Relaxed structures from a DFT study of one N2 molecule on free-standing graphene with a six-atom hole (one ring) whose 6 rim atoms each carry one H

They can include metastable forms, forms that only their symmetry keeps from distorting, and reference structures, such as a clean host or a free molecule. Many lattices were held, and may come from another functional. Learned potentials proposed many of the starting structures, and made any amorphous part.

A sheet (66 C, 6 H and 2 N atoms), relaxed in r2SCAN+rVV10:
74
Lattice="14.7365 0 0 -7.3683 12.7622 0 0 0 14" pbc="T T F"
H 1.571 0.906 5.395
C 2.504 1.444 5.438
C -4.864 11.312 5.421
H -5.796 11.85 5.371
C -3.681 12.036 5.447
C 3.687 0.719 5.452
C 6.145 0.705 5.517
C 4.917 1.419 5.493
C 7.367 1.412 5.543
H -0.001 1.81 5.544
C 2.469 2.829 5.484
C 4.913 2.834 5.509
C 7.367 2.836 5.543
C -0.001 2.888 5.541
C 3.69 3.545 5.507
C 6.144 3.544 5.53
C 1.217 3.551 5.514
C 1.226 4.966 5.527
C 3.685 4.965 5.526
C 6.143 4.958 5.535
C 8.592 4.958 5.543
C -2.46 5.673 5.55
C -0.001 5.67 5.54
C 2.458 5.673 5.529
C 4.909 5.67 5.535
C 7.367 5.663 5.537
C 9.825 5.67 5.541
C -2.459 7.086 5.535
C -0.001 7.092 5.54
C 2.457 7.085 5.541
C 4.908 7.082 5.544
C 7.367 7.085 5.531
C 9.827 7.082 5.524
C -3.683 7.791 5.521
C -1.226 7.798 5.535
C 1.224 7.798 5.543
C 3.681 7.791 5.548
C 6.14 7.789 5.541
C 8.594 7.789 5.516
C -3.679 9.211 5.498
C -1.224 9.211 5.527
C 6.149 9.204 5.544
C 8.585 9.204 5.492
C -4.9 9.926 5.466
C -2.455 9.922 5.504
C -0.001 9.919 5.541
C 7.367 9.867 5.51
H 7.366 10.945 5.498
C -2.451 11.337 5.49
C -0.001 11.343 5.542
C -1.224 12.051 5.517
C 8.59 0.705 5.567
C 11.048 0.719 5.614
C 9.818 1.419 5.586
C 12.232 1.442 5.626
C 9.822 2.833 5.573
C 12.266 2.829 5.593
C 8.59 3.544 5.554
C 11.045 3.544 5.573
C -1.219 3.551 5.566
C -1.228 4.966 5.552
C 11.049 4.965 5.554
C 1.222 9.211 5.551
C 3.677 9.211 5.564
C 2.453 9.922 5.568
C 4.898 9.927 5.575
C 2.45 11.337 5.583
C 4.863 11.313 5.611
H 5.796 11.851 5.639
C 3.679 12.036 5.609
C 1.221 12.051 5.566
H 13.165 0.904 5.66
N -7.06 12.714 7.703
N -6.478 12.616 8.629

A sheet (66 C, 6 H and 2 N atoms), relaxed in r2SCAN+rVV10:
74
Lattice="14.7365 0 0 -7.3683 12.7622 0 0 0 14" pbc="T T F"
H -5.795 11.854 5.395
C 3.687 0.724 5.516
H 1.569 0.91 5.485
C 2.503 1.448 5.518
C -3.679 9.215 5.544
C 8.585 9.208 5.518
C -4.9 9.93 5.498
C 7.366 9.871 5.52
H 7.365 10.948 5.488
C -4.863 11.316 5.455
C -2.452 11.341 5.543
C -3.681 12.041 5.497
C 6.144 0.709 5.575
C 8.59 0.709 5.622
C 4.916 1.423 5.556
C 7.367 1.417 5.602
C 9.818 1.423 5.644
C 2.468 2.833 5.567
C 4.912 2.838 5.576
C 7.367 2.841 5.604
C 9.821 2.838 5.637
C -0.001 2.893 5.637
C 3.689 3.549 5.581
C 6.144 3.549 5.593
C 8.59 3.549 5.617
C 11.045 3.549 5.644
C 1.216 3.556 5.603
C -1.228 4.971 5.631
C 1.226 4.971 5.608
C 3.685 4.969 5.596
C 6.142 4.962 5.596
C 8.592 4.962 5.605
C 11.049 4.969 5.623
C -2.461 5.678 5.621
C -0.001 5.675 5.618
C 2.458 5.677 5.601
C 4.909 5.674 5.597
C 7.367 5.668 5.594
C 9.825 5.674 5.603
C -2.459 7.09 5.599
C -0.001 7.097 5.609
C 2.457 7.09 5.604
C 4.908 7.087 5.596
C 7.367 7.089 5.577
C 9.826 7.087 5.577
C -3.683 7.795 5.574
C -1.226 7.802 5.599
C 1.223 7.802 5.607
C 3.681 7.795 5.601
C 6.14 7.793 5.582
C 8.594 7.793 5.558
C -1.225 9.215 5.585
C 1.222 9.215 5.608
C 3.676 9.216 5.607
C 6.149 9.209 5.568
C -2.456 9.926 5.555
C -0.002 9.924 5.598
C 2.453 9.926 5.617
C 4.897 9.931 5.603
C -0.001 11.347 5.598
C 2.449 11.341 5.63
C 4.863 11.317 5.637
C -1.224 12.055 5.573
C 1.221 12.055 5.619
C 11.048 0.724 5.667
H 13.164 0.908 5.724
C 12.231 1.447 5.69
H -0.001 1.815 5.652
C 12.266 2.833 5.667
C -1.219 3.556 5.651
H 5.796 11.856 5.654
C 3.679 12.041 5.65
N -7.108 12.619 7.76
N -6.493 12.283 8.605

A sheet (66 C, 6 H and 2 N atoms), relaxed in r2SCAN+rVV10:
74
Lattice="14.7365 0 0 -7.3683 12.7622 0 0 0 14" pbc="T T F"
N 14.083 0.322 5.348
N 14.502 0.124 6.344
C 3.686 0.724 8.44
H 1.569 0.909 8.439
C -3.68 9.216 8.448
C 8.584 9.209 8.444
C -4.901 9.932 8.429
H 7.366 10.95 8.45
C -4.866 11.318 8.408
C -2.453 11.342 8.446
H -5.799 11.857 8.379
C -3.683 12.041 8.426
C 6.144 0.71 8.465
C 8.589 0.71 8.505
C 2.502 1.448 8.452
C 4.915 1.424 8.457
C 7.366 1.417 8.484
C 9.817 1.424 8.53
C 2.467 2.834 8.48
C 4.912 2.839 8.468
C 7.366 2.841 8.484
C 9.821 2.839 8.52
C -0.001 2.894 8.549
C 3.689 3.549 8.477
C 6.143 3.549 8.476
C 8.589 3.549 8.495
C 11.044 3.549 8.53
C 1.216 3.556 8.509
C -1.229 4.971 8.519
C 1.225 4.972 8.499
C 3.684 4.97 8.483
C 6.141 4.963 8.478
C 8.591 4.963 8.485
C 11.048 4.97 8.505
C -2.461 5.678 8.504
C -0.002 5.676 8.503
C 2.457 5.678 8.487
C 4.908 5.675 8.481
C 7.366 5.668 8.477
C 9.824 5.675 8.485
C -2.46 7.091 8.482
C -0.002 7.097 8.49
C 2.456 7.091 8.488
C 4.907 7.087 8.485
C 7.366 7.09 8.471
C 9.826 7.087 8.468
C -3.684 7.796 8.466
C -1.227 7.803 8.481
C 1.223 7.803 8.488
C 3.68 7.796 8.489
C 6.139 7.794 8.48
C 8.593 7.794 8.46
C -1.225 9.216 8.47
C 1.221 9.216 8.49
C 3.676 9.216 8.502
C 6.148 9.209 8.486
C -2.457 9.927 8.453
C -0.002 9.924 8.48
C 2.452 9.927 8.505
C 4.897 9.931 8.515
C 7.366 9.872 8.459
C -0.002 11.348 8.481
C 2.449 11.342 8.52
C -1.225 12.056 8.464
C 1.22 12.056 8.503
C 11.047 0.724 8.569
C 12.229 1.448 8.602
H 0 1.816 8.575
C 12.265 2.834 8.567
C -1.22 3.557 8.552
C 4.862 11.317 8.556
H 5.795 11.855 8.586
C 3.678 12.041 8.555
H 13.161 0.91 8.652
